Relaxed point defects in CuSbS3 (P21/c)

Each is one defect in a periodic cell, named by the atoms that it adds and removes. Nearby atoms may have rearranged, and its site needn't be the most stable one. Unless it was free, the lattice is the bulk crystal's, which may come from another functional.

One Sb vacancy (Cu12S36Sb11), relaxed in r2SCAN+rVV10:
59
Lattice="-8.2696 0 7.5583 7.198 -8.6885 -0.1757 -1.0715 17.377 7.3826" pbc="T T T"
S 2.553 -2.544 0.521
Cu 1.278 -0.704 0.738
Sb 4.281 -1.582 2.878
Cu -1.601 3.616 2.913
S 1.002 -0.334 2.968
S 4.104 1.762 3.007
S 4.176 -6.801 3.09
S 0.728 3.33 3.062
Cu 0.692 -3.517 3.76
S 1.936 -1.786 4.204
Sb 1.853 -7.12 4.342
S -1.572 -3.159 4.266
S 5.069 0.372 4.26
Sb 1.865 1.65 4.296
S -1.704 5.453 4.274
S -2.159 0.396 4.494
Cu 0.66 5.107 4.474
Sb 3.771 5.914 6.389
Sb -3.443 -2.782 6.747
S 3.544 2.502 6.732
S 0.483 4.756 6.727
Cu -2.345 9.37 6.699
S 0.486 13.427 6.674
Cu -2.23 0.682 6.803
Sb -3.8 5.845 6.844
S 0.08 1.108 6.939
S 0.015 9.843 6.856
S -3.609 2.423 6.969
S -6.911 1.221 7.138
S 5.084 7.547 7.637
S 1.501 6.216 7.844
S -5.686 2.623 7.897
S -2.297 7.466 7.945
S -2.565 -4.75 8.033
S -2.134 -1.23 8.021
S -2.648 12.673 8.021
Sb 1.306 2.819 8.132
S -2.728 3.902 8.098
Cu 0.112 7.968 8.131
Sb 1.299 11.485 8.081
Cu 0.391 -0.731 8.208
S -5.668 6.028 8.428
Sb -4.07 7.259 10.225
Cu -2.918 12.451 10.256
Cu -2.903 3.594 10.356
S -0.017 8.288 10.372
S -0.568 11.784 10.421
Sb -3.954 15.835 10.428
S -0.527 3.194 10.535
S -7.265 8.342 10.602
S -4.15 10.602 10.628
S -2.799 5.549 11.495
S -6.244 15.518 11.716
Cu -0.463 5.092 11.799
S -6.269 6.901 11.765
S -3.065 9.242 11.812
Sb -6.409 10.275 11.952
Cu -3.636 9.317 13.94
S -4.729 11.238 14.24
